Relaxed point defects in Zn5Mg3Pt4O16 (P2)

Each is one defect in a periodic cell, named by the atoms that it adds and removes. Nearby atoms may have rearranged, and its site needn't be the most stable one. Unless it was free, the lattice is the bulk crystal's, which may come from another functional.

O in place of one Mg atom (Mg11O65Pt16Zn20, charge -2), loosely relaxed in r2SCAN:
112
Lattice="0 12.0089 0 -6.0161 6.0045 -8.5191 -6.0395 6.0045 8.5147" pbc="T T T"
O -6.144 13.521 -6.474
O -6.129 7.532 -6.434
Pt -7.496 9.008 -6.399
Mg -7.493 12.003 -6.408
Pt -7.5 15.002 -6.4
Mg -7.452 17.99 -6.395
O -6.141 10.491 -6.316
O -6.118 16.469 -6.334
Zn -4.47 7.484 -5.346
Zn -4.547 13.506 -5.339
O -7.561 9.137 -4.367
O -7.57 11.922 -4.357
O -7.504 15.104 -4.38
Pt -3.017 4.529 -4.255
Mg -6.046 10.574 -4.266
Pt -3.049 10.563 -4.261
Mg -6.012 16.559 -4.282
O -7.558 17.903 -4.325
O -4.502 5.907 -4.197
O -4.537 9.148 -4.171
O -4.529 11.926 -4.181
O -4.55 15.122 -4.191
Pt -9.01 16.492 -4.224
Zn -7.559 13.485 -3.186
Zn -7.536 19.5 -3.193
O -9.195 10.5 -2.258
O -3.182 4.476 -2.218
Mg -4.578 5.999 -2.152
O -5.958 10.469 -2.214
O -3.163 10.492 -2.234
Pt -4.572 14.999 -2.154
O -9.168 16.458 -2.211
O -5.94 16.479 -2.225
O -5.939 7.529 -2.081
Pt -4.57 9.003 -2.142
Mg -4.595 11.994 -2.146
O -9.201 13.478 -2.055
O -5.937 13.521 -2.099
O -3.165 7.526 -2.037
O -3.165 13.505 -2.033
O -9.19 19.525 -2.04
Zn -1.515 4.495 -1.137
Zn -7.563 10.46 -1.081
Zn -1.518 10.485 -1.089
Zn -7.526 16.496 -1.09
O -4.476 6.055 -0.096
O -4.507 8.865 -0.128
O -10.521 12.041 -0.089
O -7.664 12.062 -0.074
O -4.458 12.05 -0.104
Zn -6.123 13.207 -0.078
O -10.572 14.867 -0.105
O -4.498 14.872 -0.148
O -10.518 18.067 -0.079
O -10.551 20.879 -0.122
Zn -0.01 1.354 0.005
Zn -6.039 7.363 0.013
Zn -0.03 7.364 -0.024
Pt -3.034 7.457 -0.016
Pt -9.074 13.443 -0.01
Pt -3.031 13.464 -0.012
O -7.642 14.9 0.048
Pt -9.073 19.469 -0.007
O -1.549 2.868 0.101
O -1.588 6.053 0.064
O -7.585 8.851 0.104
O -1.559 8.873 0.096
O -1.583 12.06 0.073
O -7.623 18.076 0.067
Zn -10.493 10.491 1.109
Zn -4.56 10.504 1.091
Zn -10.592 16.475 1.069
Zn -4.57 16.462 1.062
O -6.056 13.914 1.767
O -2.9 7.506 2.017
O -2.839 13.504 2.02
O -8.979 13.629 1.978
O -8.971 19.519 2.011
O -6.156 7.506 2.067
Pt -7.517 9.007 2.134
Pt -7.578 15.08 2.052
Mg -7.531 18.038 2.126
O -2.903 4.489 2.215
O -6.035 10.285 2.23
O -9.002 16.566 2.249
O -6.169 16.551 2.164
O -8.937 10.436 2.263
O -2.875 10.495 2.257
O -5.893 12.937 2.8
Zn -4.562 7.533 3.172
Zn -4.189 13.465 3.437
O -7.587 15.19 4.107
Pt -3.034 4.555 4.244
O -7.551 9.145 4.159
Mg -6.061 10.687 4.159
Mg -6.061 16.586 4.211
O -7.606 17.934 4.184
O -4.516 5.918 4.308
O -4.511 9.129 4.375
O -4.516 15.175 4.357
O -7.616 11.831 4.489
O -4.399 11.847 4.462
Zn -7.547 13.544 5.238
Zn -7.557 7.526 5.303
O -5.939 10.451 6.313
O -5.969 16.479 6.283
Mg -4.612 5.996 6.374
O -5.962 7.524 6.434
Pt -4.577 8.984 6.389
Mg -4.612 11.972 6.429
O -5.949 13.548 6.425
Pt -4.582 15.019 6.379

O in place of one Mg atom (Mg11O65Pt16Zn20, charge -4), loosely relaxed in r2SCAN:
112
Lattice="0 12.0089 0 -6.0161 6.0045 -8.5191 -6.0395 6.0045 8.5147" pbc="T T T"
O -6.192 13.51 -6.468
O -6.122 7.557 -6.431
Pt -7.512 15.026 -6.388
Mg -7.453 18.025 -6.391
O -6.188 10.517 -6.299
O -6.105 16.487 -6.339
Zn -4.426 7.505 -5.387
Zn -4.632 13.508 -5.304
O -7.608 9.147 -4.359
O -7.504 15.152 -4.375
Mg -6.095 10.563 -4.259
O -7.611 11.927 -4.345
Mg -5.984 16.589 -4.296
O -7.5 17.948 -4.327
O -4.447 5.926 -4.224
O -4.573 9.129 -4.17
Pt -3.095 10.548 -4.245
O -4.581 11.899 -4.187
O -4.508 15.167 -4.239
Pt -8.985 16.579 -4.194
Zn -7.557 13.515 -3.183
Zn -7.572 19.52 -3.188
O -3.14 4.509 -2.254
O -9.215 10.52 -2.251
O -5.989 10.447 -2.211
O -3.196 10.491 -2.229
Mg -4.669 12.036 -2.16
O -5.911 13.564 -2.231
Pt -4.548 15.01 -2.197
O -9.16 16.513 -2.175
O -5.927 16.492 -2.246
Mg -4.568 5.988 -2.149
O -5.955 7.506 -2.072
Pt -4.598 8.991 -2.131
O -3.148 13.518 -2.091
O -3.181 7.516 -2.028
O -9.182 13.527 -2.033
O -9.213 19.562 -2.03
Zn -1.52 4.494 -1.115
Zn -7.574 10.459 -1.05
Zn -1.545 10.495 -1.091
Zn -7.497 16.469 -1.088
O -4.379 12.039 -0.228
O -4.423 14.886 -0.225
O -4.488 6.015 -0.079
O -4.537 8.865 -0.128
O -10.458 12.063 -0.072
O -7.573 12.122 -0.127
Pt -3.001 13.47 -0.066
O -10.546 14.866 -0.056
O -10.585 18.092 -0.076
O -10.581 20.911 -0.117
Zn -6.066 7.272 0.034
Zn -0.077 7.391 -0.013
Pt -3.071 7.456 0.002
Zn -12.033 13.364 0.016
Pt -9.004 13.482 0.006
Pt -9.126 19.478 -0.014
O -1.52 2.882 0.11
O -1.616 6.059 0.082
O -7.595 8.802 0.1
O -1.597 8.885 0.102
O -1.542 12.061 0.069
O -7.587 14.931 0.1
O -7.713 18.053 0.054
Zn -6.017 12.902 0.656
Zn -10.457 10.502 1.128
Zn -4.529 10.582 1.142
Zn -4.681 16.306 1.123
Zn -10.669 16.492 1.061
O -5.751 14.364 1.907
O -2.938 7.545 2.032
O -2.853 13.511 1.972
O -8.866 13.601 2.004
O -9.114 19.522 1.997
Pt -1.512 3.008 2.125
Mg -1.541 6.008 2.128
O -6.291 7.287 2.069
Pt -7.504 8.871 2.146
Pt -7.52 15.145 2.099
Mg -7.736 18.001 2.125
O -2.951 4.48 2.217
O -8.84 10.426 2.225
O -5.402 11.934 2.24
O -6.266 16.7 2.197
O -5.698 9.564 2.314
O -2.824 10.528 2.29
O -9.11 16.501 2.26
Zn -4.679 7.702 3.116
Zn -4.56 13.411 3.158
Mg -5.931 10.829 3.849
Pt -3.087 4.564 4.242
O -7.51 9.145 4.15
Pt -8.99 10.557 4.223
O -7.581 15.22 4.156
Mg -6.084 16.671 4.22
O -7.687 17.954 4.205
O -4.531 5.987 4.307
O -7.533 11.885 4.351
O -4.58 15.18 4.356
O -4.463 9.208 4.456
O -4.343 11.99 4.536
Zn -7.536 7.554 5.311
Zn -7.579 13.537 5.26
O -5.98 16.533 6.295
Mg -4.592 6.041 6.377
Pt -4.564 9.037 6.429
O -5.936 10.486 6.367
Mg -4.647 12.007 6.44
O -5.988 13.586 6.437
Pt -4.611 15.048 6.369
O -5.944 7.558 6.454

O in place of one Mg atom (Mg11O65Pt16Zn20, charge -1, atomic moments summing to 0.9 μB), loosely relaxed in r2SCAN:
112
Lattice="0 12.0089 0 -6.0161 6.0045 -8.5191 -6.0395 6.0045 8.5147" pbc="T T T"
O -6.143 13.528 -6.468
O -6.135 7.534 -6.437
Pt -7.5 9.006 -6.4
Mg -7.494 12.004 -6.407
Pt -7.5 15.004 -6.403
Mg -7.454 17.992 -6.4
O -6.143 10.483 -6.319
O -6.118 16.471 -6.335
Zn -4.486 7.492 -5.343
Zn -4.543 13.521 -5.344
O -7.564 9.138 -4.369
O -7.582 11.919 -4.352
O -7.509 15.118 -4.382
Pt -3.015 4.544 -4.26
Mg -6.047 10.577 -4.267
Pt -3.043 10.568 -4.264
Mg -6.014 16.571 -4.284
O -7.564 17.916 -4.329
O -4.492 5.913 -4.199
O -4.532 9.155 -4.17
O -4.52 11.93 -4.195
O -4.531 15.14 -4.184
Pt -9.007 16.504 -4.231
Zn -7.564 13.496 -3.194
Zn -7.526 19.508 -3.187
O -9.198 10.493 -2.26
O -3.171 4.482 -2.224
Mg -4.577 6.003 -2.15
O -5.954 10.474 -2.214
O -3.163 10.498 -2.242
Mg -4.591 11.999 -2.155
Pt -4.57 15.007 -2.154
O -9.161 16.453 -2.213
O -5.935 16.484 -2.227
O -5.931 7.534 -2.081
Pt -4.571 9.009 -2.145
O -9.199 13.48 -2.052
O -5.93 13.532 -2.123
O -3.161 7.528 -2.038
O -3.163 13.51 -2.03
O -9.186 19.519 -2.039
Zn -1.509 4.484 -1.118
Zn -7.563 10.47 -1.083
Zn -1.519 10.482 -1.089
Zn -7.517 16.493 -1.088
O -4.476 6.059 -0.097
O -4.502 8.865 -0.131
O -10.521 12.045 -0.089
O -7.654 12.075 -0.068
O -4.475 12.055 -0.1
Zn -6.122 13.23 -0.126
O -10.575 14.864 -0.106
O -4.526 14.856 -0.138
O -10.506 18.068 -0.071
O -10.542 20.874 -0.129
Zn -0.019 1.357 0
Zn -6.039 7.369 0.004
Zn -0.024 7.361 -0.016
Pt -3.03 7.454 -0.017
Pt -9.078 13.447 -0.013
Pt -3.04 13.458 -0.011
Pt -9.06 19.468 -0.006
O -1.561 2.861 0.102
O -1.585 6.053 0.063
O -7.582 8.865 0.103
O -1.555 8.868 0.094
O -1.59 12.062 0.068
O -7.62 14.885 0.061
O -7.614 18.073 0.069
Zn -10.514 10.484 1.087
Zn -4.548 10.49 1.075
Zn -10.593 16.471 1.068
Zn -4.562 16.476 1.056
O -6.136 13.812 1.819
O -2.9 7.51 2.013
O -2.86 13.502 2.021
O -8.99 13.64 1.98
O -8.95 19.534 2.011
O -6.153 7.529 2.061
Pt -7.51 9.024 2.127
Pt -7.584 15.075 2.062
Mg -7.513 18.044 2.124
O -2.907 4.488 2.214
O -6.028 10.306 2.241
O -8.976 16.549 2.239
O -6.165 16.529 2.169
O -8.953 10.42 2.267
O -2.881 10.496 2.251
O -5.962 12.938 2.856
Zn -4.559 7.528 3.17
Zn -4.171 13.458 3.447
O -7.588 15.18 4.11
Pt -3.04 4.553 4.242
O -7.555 9.148 4.153
Mg -6.049 10.629 4.206
Mg -6.062 16.587 4.221
O -7.601 17.936 4.178
O -4.519 5.915 4.305
O -4.528 15.159 4.347
O -4.5 9.124 4.377
O -4.418 11.852 4.45
O -7.606 11.834 4.453
Zn -7.554 7.52 5.306
Zn -7.547 13.546 5.269
O -5.936 10.45 6.323
O -5.966 16.472 6.286
Mg -4.612 5.994 6.372
O -5.961 7.523 6.432
Pt -4.577 8.981 6.393
Mg -4.6 11.967 6.436
O -5.942 13.537 6.425
Pt -4.583 15.009 6.378

O in place of one Mg atom (Mg11O65Pt16Zn20, charge -3, atomic moments summing to 0.9 μB), loosely relaxed in r2SCAN:
112
Lattice="0 12.0089 0 -6.0161 6.0045 -8.5191 -6.0395 6.0045 8.5147" pbc="T T T"
O -6.176 13.52 -6.457
O -6.127 7.556 -6.434
Pt -7.51 15.022 -6.387
Mg -7.453 18.025 -6.395
O -6.18 10.502 -6.303
O -6.115 16.485 -6.335
Zn -4.44 7.507 -5.378
Zn -4.596 13.516 -5.307
O -7.594 9.141 -4.361
O -7.52 15.148 -4.372
Mg -6.081 10.567 -4.262
Pt -3.073 10.552 -4.255
O -7.606 11.921 -4.343
Mg -6 16.586 -4.286
O -7.526 17.936 -4.327
O -4.474 5.932 -4.214
O -4.558 9.14 -4.166
O -4.559 11.906 -4.199
O -4.522 15.164 -4.217
Pt -9.001 16.564 -4.214
Zn -7.551 13.504 -3.174
Zn -7.567 19.514 -3.19
O -9.212 10.503 -2.251
O -3.154 4.517 -2.244
O -5.975 10.463 -2.215
O -3.185 10.501 -2.237
Mg -4.65 12.044 -2.173
O -5.92 13.562 -2.183
Pt -4.563 15.016 -2.177
O -9.163 16.501 -2.196
O -5.937 16.496 -2.232
Mg -4.581 6.001 -2.148
O -5.954 7.528 -2.071
Pt -4.589 9.007 -2.132
O -3.149 13.534 -2.081
O -3.181 7.526 -2.022
O -9.193 13.52 -2.038
O -9.205 19.545 -2.023
Zn -1.511 4.505 -1.13
Zn -7.571 10.459 -1.075
Zn -1.536 10.499 -1.09
Zn -7.507 16.466 -1.076
O -4.381 12.054 -0.224
O -4.446 14.891 -0.194
O -4.49 6.043 -0.082
O -4.525 8.879 -0.122
O -10.477 12.067 -0.076
O -7.606 12.108 -0.134
Pt -3.003 13.484 -0.057
O -10.55 14.877 -0.083
O -10.562 18.078 -0.069
O -10.572 20.897 -0.111
Zn -6.06 7.32 0.025
Zn -0.059 7.383 -0.004
Pt -3.06 7.464 0
Zn -12.041 13.375 0.008
Pt -9.02 13.48 0
Pt -9.108 19.473 -0.006
O -1.526 2.893 0.107
O -1.61 6.063 0.08
O -7.599 8.825 0.106
O -1.585 8.886 0.106
O -1.551 12.072 0.064
O -7.583 14.911 0.105
O -7.675 18.065 0.064
Zn -6.03 12.942 0.521
Zn -10.485 10.503 1.113
Zn -4.482 10.579 1.089
Zn -4.631 16.39 1.084
Zn -10.644 16.481 1.075
O -2.93 7.538 2.032
O -2.87 13.504 1.981
O -8.89 13.607 2.001
O -5.798 14.221 1.952
O -9.054 19.521 2.01
Pt -1.513 3.005 2.125
Mg -1.52 6.007 2.129
O -6.23 7.385 2.084
Pt -7.529 8.926 2.145
Pt -7.519 15.113 2.103
Mg -7.643 18.012 2.128
O -2.939 4.486 2.22
O -8.889 10.43 2.235
O -5.542 11.893 2.198
O -9.053 16.508 2.245
O -6.214 16.647 2.191
O -5.808 9.787 2.285
O -2.84 10.526 2.271
Zn -4.621 7.596 3.17
Zn -4.561 13.378 3.174
Mg -5.99 10.784 4.018
Pt -3.073 4.549 4.246
O -7.534 9.159 4.152
Pt -9.023 10.565 4.235
O -7.577 15.205 4.155
Mg -6.07 16.63 4.228
O -7.651 17.945 4.195
O -4.527 5.952 4.321
O -4.485 9.179 4.41
O -7.572 11.902 4.361
O -4.563 15.16 4.362
O -4.373 11.973 4.509
Zn -7.544 7.549 5.302
Zn -7.585 13.542 5.289
O -5.943 10.484 6.304
O -5.975 16.51 6.298
Mg -4.599 6.023 6.385
O -5.948 7.551 6.438
Pt -4.571 9.025 6.403
Mg -4.63 12.002 6.441
O -5.98 13.568 6.444
Pt -4.603 15.03 6.377

O in place of one Mg atom (Mg11O65Pt16Zn20, charge +1, atomic moments summing to 2.7 μB), loosely relaxed in r2SCAN:
112
Lattice="0 12.0089 0 -6.0161 6.0045 -8.5191 -6.0395 6.0045 8.5147" pbc="T T T"
O -6.133 7.546 -6.452
Pt -7.501 9.017 -6.401
Mg -7.479 12.014 -6.402
O -6.129 13.548 -6.448
Pt -7.501 15.015 -6.397
Mg -7.462 18.011 -6.404
O -6.127 10.482 -6.326
O -6.12 16.483 -6.327
Zn -4.537 7.504 -5.319
Zn -4.521 13.518 -5.332
O -7.554 9.148 -4.373
O -7.54 15.153 -4.371
Mg -6.037 10.579 -4.27
Pt -3.025 10.556 -4.268
O -7.576 11.92 -4.347
Pt -9.034 16.542 -4.261
Mg -6.028 16.584 -4.275
O -7.572 17.929 -4.346
O -4.483 5.915 -4.2
O -4.523 9.156 -4.168
O -4.497 11.922 -4.208
O -4.496 15.167 -4.179
Zn -7.568 13.508 -3.22
Zn -7.536 19.514 -3.203
O -3.162 4.499 -2.243
O -9.183 10.501 -2.249
O -5.944 10.487 -2.213
O -3.159 10.505 -2.248
Mg -4.584 12.011 -2.162
O -5.928 13.547 -2.15
Pt -4.565 15.02 -2.152
O -9.173 16.492 -2.24
O -5.94 16.487 -2.222
Mg -4.591 6.01 -2.144
O -5.937 7.545 -2.086
Pt -4.567 9.014 -2.142
O -3.171 7.523 -2.029
O -9.179 13.505 -2.009
O -3.16 13.524 -2.038
O -9.182 19.519 -2.033
Zn -1.501 4.493 -1.102
Zn -7.546 10.46 -1.099
Zn -1.512 10.492 -1.085
Zn -7.532 16.493 -1.094
O -4.471 6.068 -0.092
O -4.507 8.868 -0.129
O -10.489 12.062 -0.072
O -7.615 12.123 -0.074
O -4.498 12.094 -0.087
Zn -6.075 13.356 -0.127
O -10.514 14.855 -0.112
O -4.54 14.862 -0.121
O -10.492 18.074 -0.077
O -10.524 20.879 -0.12
Zn -0.013 1.363 -0.008
Zn -6.04 7.36 -0.015
Zn -0.01 7.369 -0.001
Pt -3.027 7.466 -0.009
Pt -9.036 13.442 0.019
Pt -3.033 13.476 -0.018
Pt -9.046 19.471 -0.006
O -1.549 2.87 0.097
O -1.579 6.068 0.067
O -7.566 8.872 0.109
O -1.549 8.876 0.103
O -1.589 12.079 0.065
O -7.552 14.861 0.109
O -7.606 18.065 0.072
Zn -4.487 10.495 1.02
Zn -10.58 16.482 1.059
Zn -4.535 16.505 1.06
Zn -10.551 22.493 1.08
O -2.894 7.52 2.018
O -2.88 13.521 2.008
O -9.004 13.642 1.973
O -8.907 19.542 2.02
O -6.157 7.522 2.068
Pt -7.502 9.023 2.13
Pt -7.543 15.023 2.131
Mg -7.483 18.008 2.121
O -2.897 4.498 2.223
O -5.99 10.221 2.222
O -2.886 10.507 2.23
O -6.11 13.596 2.159
O -8.916 16.505 2.217
O -6.13 16.464 2.203
O -8.954 10.377 2.271
O -6.729 12.367 2.43
Zn -4.535 7.511 3.187
Zn -4.315 13.515 3.327
Pt -3.031 4.551 4.248
O -7.538 9.156 4.156
Pt -9.037 10.562 4.247
Mg -6.034 10.616 4.223
O -7.567 15.16 4.152
O -7.586 17.928 4.175
O -4.505 5.92 4.325
O -4.486 11.914 4.344
Mg -6.046 16.594 4.258
O -4.516 9.143 4.364
O -4.533 15.162 4.357
O -7.598 11.86 4.464
Zn -7.547 19.515 5.315
Zn -7.567 13.579 5.366
O -5.932 10.468 6.309
O -5.95 16.482 6.311
Mg -4.6 6.001 6.383
O -5.943 7.536 6.438
Pt -4.564 9 6.383
Mg -4.597 11.998 6.398
O -5.937 13.548 6.439
Pt -4.568 15.016 6.386

O in place of one Zn atom (Mg12O65Pt16Zn19, charge -2), loosely relaxed in r2SCAN:
112
Lattice="0 12.0089 0 -6.0161 6.0045 -8.5191 -6.0395 6.0045 8.5147" pbc="T T T"
O -6.121 7.56 -6.39
Pt -7.496 9.024 -6.357
Mg -7.464 12.009 -6.385
O -6.117 13.521 -6.418
Pt -7.497 14.984 -6.377
Mg -7.482 18.01 -6.381
O -6.113 10.49 -6.29
O -6.125 16.462 -6.307
Zn -4.508 7.521 -5.315
Zn -4.515 13.513 -5.314
O -7.547 9.161 -4.331
Pt -3.035 10.557 -4.256
O -7.583 11.926 -4.314
O -7.538 15.159 -4.317
Pt -9.034 16.545 -4.251
Mg -6.023 16.576 -4.276
O -7.562 17.917 -4.336
O -4.487 5.921 -4.199
O -4.535 9.163 -4.162
Mg -6.033 10.598 -4.231
O -4.501 11.937 -4.173
O -4.504 15.157 -4.175
Zn -7.504 7.49 -3.193
Zn -7.554 13.521 -3.179
O -3.198 10.498 -2.282
O -3.152 4.508 -2.248
O -9.214 10.481 -2.235
O -5.946 10.495 -2.184
O -9.161 16.493 -2.222
O -5.936 16.504 -2.237
Mg -4.582 6.02 -2.14
O -5.931 7.524 -2.067
Pt -4.549 9.031 -2.134
Mg -4.54 12.004 -2.094
O -5.925 13.544 -2.092
Pt -4.566 15.03 -2.141
O -3.148 7.523 -2.022
O -9.202 13.496 -2.023
O -3.16 13.553 -1.991
O -9.111 19.438 -2.011
Zn -1.514 4.486 -1.081
Zn -7.556 10.49 -1.08
Zn -7.504 16.51 -1.085
O -10.501 20.83 -0.16
O -4.491 6.06 -0.105
O -4.494 8.878 -0.11
O -10.553 14.866 -0.107
O -4.584 14.931 -0.136
O -10.502 18.071 -0.076
Zn -0.062 1.29 -0.01
Zn -6.018 7.375 -0.003
Zn -0.032 7.41 -0.033
Pt -3.012 7.459 0.011
O -10.446 12.124 -0.034
O -4.481 12.114 -0.041
Zn -6.041 13.392 -0.012
Pt -9.039 13.491 0.002
Pt -3.045 13.53 0.05
Pt -9.031 19.444 0.003
O -1.557 2.915 0.146
O -1.578 6.046 0.089
O -7.565 8.866 0.109
O -7.602 12.08 0.071
O -7.544 14.904 0.089
O -7.576 18.065 0.094
O -1.538 8.792 0.17
O -1.65 12.201 0.204
Zn -4.529 16.514 1.043
Zn -10.67 22.476 0.964
Zn -4.487 10.502 1.053
Zn -10.569 16.488 1.078
O -2.895 7.485 2.045
O -8.906 13.539 2.027
O -8.919 19.531 2.034
O -6.135 7.543 2.087
Pt -7.512 9.016 2.13
Mg -7.491 12.005 2.121
O -6.154 13.544 2.075
O -2.906 13.563 2.072
Pt -7.513 15.032 2.11
Mg -7.495 18.026 2.125
O -2.896 4.511 2.24
O -8.935 10.495 2.21
O -6.123 10.483 2.193
O -8.911 16.52 2.193
O -6.133 16.505 2.164
O -2.889 10.478 2.255
Zn -4.531 7.504 3.211
Zn -4.55 13.484 3.18
O -7.575 15.157 4.123
O -7.558 9.146 4.159
Pt -9.053 10.554 4.239
O -7.581 11.934 4.18
Mg -6.048 16.582 4.153
O -7.584 17.926 4.171
Pt -3.04 4.549 4.262
Mg -6.046 10.58 4.255
O -4.503 11.908 4.327
O -4.517 15.131 4.304
O -4.531 5.91 4.352
O -4.524 9.147 4.365
Zn -7.558 13.559 5.332
Zn -7.574 19.473 5.359
O -5.989 16.2 6.096
O -5.95 10.474 6.311
Pt -4.54 14.92 6.324
O -5.948 7.57 6.432
Pt -4.572 9.004 6.393
Mg -4.573 11.972 6.394
O -5.916 13.46 6.384
Mg -4.689 5.969 6.451
O -6.275 16.953 7.283

O in place of one Zn atom (Mg12O65Pt16Zn19, charge -4), loosely relaxed in r2SCAN:
112
Lattice="0 12.0089 0 -6.0161 6.0045 -8.5191 -6.0395 6.0045 8.5147" pbc="T T T"
Mg -7.12 17.931 -6.878
Pt -7.49 8.965 -6.419
Mg -7.469 11.981 -6.415
O -6.114 13.493 -6.421
O -6.136 7.527 -6.303
O -6.11 10.457 -6.342
Pt -7.48 14.978 -6.329
O -6.05 16.346 -6.136
Zn -4.495 7.548 -5.363
Zn -4.518 13.562 -5.309
O -7.537 9.149 -4.378
O -7.575 11.925 -4.362
Mg -6.054 10.579 -4.267
Pt -3.039 10.601 -4.253
O -7.536 15.148 -4.307
O -7.562 17.922 -4.287
O -4.448 5.969 -4.188
O -4.523 9.192 -4.156
O -4.529 11.957 -4.182
O -4.479 15.203 -4.165
Pt -9.017 16.557 -4.228
Mg -6.033 16.645 -4.22
Zn -7.525 7.522 -3.237
Zn -7.583 13.495 -3.198
O -9.222 10.46 -2.33
O -3.123 4.564 -2.23
O -5.999 10.516 -2.198
O -3.171 10.554 -2.245
Pt -4.552 15.105 -2.151
O -9.176 16.504 -2.189
O -5.917 16.589 -2.212
Mg -4.56 6.08 -2.142
O -5.931 7.585 -2.084
Pt -4.572 9.076 -2.128
Mg -4.661 12.059 -2.108
O -5.95 13.656 -2.125
O -3.14 7.586 -2.038
O -9.166 13.487 -2.024
O -3.218 13.567 -2.044
O -9.158 19.493 -2.031
Zn -7.525 16.608 -1.1
Zn -1.492 4.404 -1.03
Zn -1.379 10.536 -1.012
Zn -7.719 10.652 -1.013
O -9.647 11.693 -0.171
O -10.544 20.832 -0.173
O -4.497 6.14 -0.107
O -4.476 8.936 -0.104
O -4.685 12.214 -0.084
O -10.462 14.81 -0.116
O -4.51 15.091 -0.144
O -10.477 18.067 -0.073
Zn -6.032 7.466 -0.007
Pt -3.013 7.494 -0.002
Pt -8.916 13.476 -0.016
Pt -3.143 13.492 0.007
Zn -6.019 13.675 0.007
Pt -9.046 19.497 -0.011
O -12.035 23.404 0.002
O -1.601 2.82 0.104
O -1.579 6.068 0.059
O -7.588 8.934 0.1
O -2.348 11.746 0.14
O -7.351 12.229 0.089
O -7.568 15.085 0.14
O -7.561 18.142 0.099
O -1.513 8.831 0.159
Zn -4.367 10.64 1.024
Zn -10.564 16.399 1.016
Zn -10.651 22.534 1.015
Zn -4.538 4.605 1.093
O -2.899 7.492 2.017
O -2.889 13.499 2.013
O -8.841 13.561 2.037
O -8.923 19.593 2.027
O -6.131 7.583 2.075
Pt -7.492 9.071 2.125
Mg -7.395 12.061 2.112
O -6.109 13.656 2.131
Pt -7.509 15.104 2.148
Mg -7.502 18.086 2.135
O -2.88 4.502 2.17
O -6.066 10.51 2.197
O -8.886 10.554 2.242
O -8.937 16.57 2.223
O -6.146 16.588 2.205
O -2.834 10.469 2.307
Zn -4.531 7.52 3.223
Zn -4.468 13.496 3.189
Pt -3.04 4.544 4.21
O -7.536 9.188 4.153
Pt -9.018 10.598 4.248
O -7.529 11.956 4.18
O -7.578 15.203 4.162
Mg -6.025 16.648 4.214
O -7.61 17.979 4.18
O -4.494 5.91 4.262
Mg -6.005 10.574 4.262
O -4.485 11.922 4.347
O -4.523 15.148 4.293
O -4.517 9.148 4.365
Zn -7.54 13.564 5.305
Zn -7.561 7.544 5.364
O -6 16.349 6.131
O -5.915 7.514 6.296
O -5.943 10.45 6.332
Pt -4.573 14.973 6.314
Pt -4.564 8.954 6.406
Mg -4.588 11.976 6.402
O -5.944 13.49 6.412
Mg -4.919 5.915 6.881
Zn -6.039 13.367 8.512

O in place of one Zn atom (Mg12O65Pt16Zn19, charge -1, atomic moments summing to 0.9 μB), loosely relaxed in r2SCAN:
112
Lattice="0 12.0089 0 -6.0161 6.0045 -8.5191 -6.0395 6.0045 8.5147" pbc="T T T"
O -6.122 7.557 -6.396
Pt -7.497 9.022 -6.36
Mg -7.471 12.004 -6.379
O -6.119 13.518 -6.408
Pt -7.492 14.985 -6.374
Mg -7.48 18.011 -6.373
O -6.118 10.485 -6.292
O -6.121 16.467 -6.304
Zn -4.514 7.513 -5.306
Zn -4.513 13.51 -5.309
O -7.551 9.162 -4.333
Pt -3.035 10.552 -4.264
O -7.585 11.917 -4.314
O -7.536 15.168 -4.32
Mg -6.021 16.575 -4.264
O -7.561 17.922 -4.327
O -4.484 5.915 -4.19
O -4.53 9.157 -4.162
Mg -6.028 10.591 -4.235
O -4.496 11.931 -4.175
O -4.498 15.153 -4.17
Pt -9.036 16.553 -4.249
Zn -7.506 7.5 -3.198
Zn -7.509 13.526 -3.198
O -3.188 10.486 -2.283
O -3.152 4.502 -2.243
O -9.214 10.491 -2.225
O -5.941 10.49 -2.189
O -9.17 16.512 -2.222
O -5.932 16.491 -2.219
Mg -4.585 6.016 -2.133
O -5.939 7.522 -2.068
Pt -4.554 9.021 -2.137
Mg -4.535 11.994 -2.098
O -5.911 13.535 -2.083
Pt -4.561 15.021 -2.139
O -3.146 7.52 -2.019
O -9.158 13.536 -2.03
O -3.147 13.54 -1.995
O -9.162 19.508 -2.024
Zn -1.524 4.478 -1.078
Zn -7.54 10.49 -1.074
Zn -7.509 16.5 -1.083
O -4.491 6.063 -0.098
O -4.489 8.875 -0.112
O -10.472 12.082 -0.085
O -10.546 14.865 -0.112
O -4.565 14.913 -0.131
O -10.506 18.075 -0.079
O -10.525 20.858 -0.132
Zn -0.048 1.319 0.006
Zn -6.021 7.378 -0.006
Zn -0.033 7.377 0.001
Pt -3.011 7.456 0.014
O -4.474 12.096 -0.047
Zn -6.032 13.382 -0.007
Pt -9.046 13.475 -0.003
Pt -3.041 13.509 0.046
Pt -9.048 19.461 -0.003
O -1.553 2.9 0.143
O -1.584 6.037 0.094
O -7.573 8.87 0.11
O -7.604 12.077 0.071
O -7.57 14.884 0.095
O -7.595 18.079 0.074
O -1.521 8.789 0.167
O -1.628 12.186 0.193
Zn -4.525 16.509 1.034
Zn -10.613 22.494 1.044
Zn -4.483 10.489 1.058
Zn -10.576 16.485 1.081
O -2.892 7.49 2.046
O -8.918 13.522 2.022
O -8.92 19.527 2.021
O -6.138 7.536 2.084
Pt -7.507 9.011 2.132
Mg -7.482 12.003 2.125
O -6.151 13.538 2.073
O -2.906 13.552 2.069
Pt -7.518 15.016 2.109
O -6.144 16.493 2.138
Mg -7.505 18.02 2.11
O -2.902 4.501 2.248
O -8.922 10.499 2.22
O -6.121 10.475 2.193
O -8.914 16.508 2.191
O -2.882 10.483 2.254
Zn -4.531 7.509 3.202
Zn -4.555 13.488 3.181
O -7.562 15.156 4.133
Mg -6.052 16.586 4.108
O -7.554 9.141 4.16
Pt -9.047 10.552 4.248
O -7.574 11.929 4.185
O -7.578 17.919 4.168
Pt -3.042 4.543 4.267
O -4.538 5.9 4.35
Mg -6.042 10.573 4.253
O -4.505 11.913 4.332
O -4.538 15.139 4.339
O -4.517 9.147 4.365
Zn -7.573 13.54 5.334
Zn -7.569 19.476 5.351
O -6.021 16.273 6.133
O -5.955 10.469 6.314
Mg -4.547 6.068 6.386
O -5.927 7.551 6.428
Pt -4.567 9.015 6.39
Mg -4.593 11.98 6.392
O -5.93 13.489 6.409
Pt -4.571 14.956 6.364
O -6.439 16.994 7.17
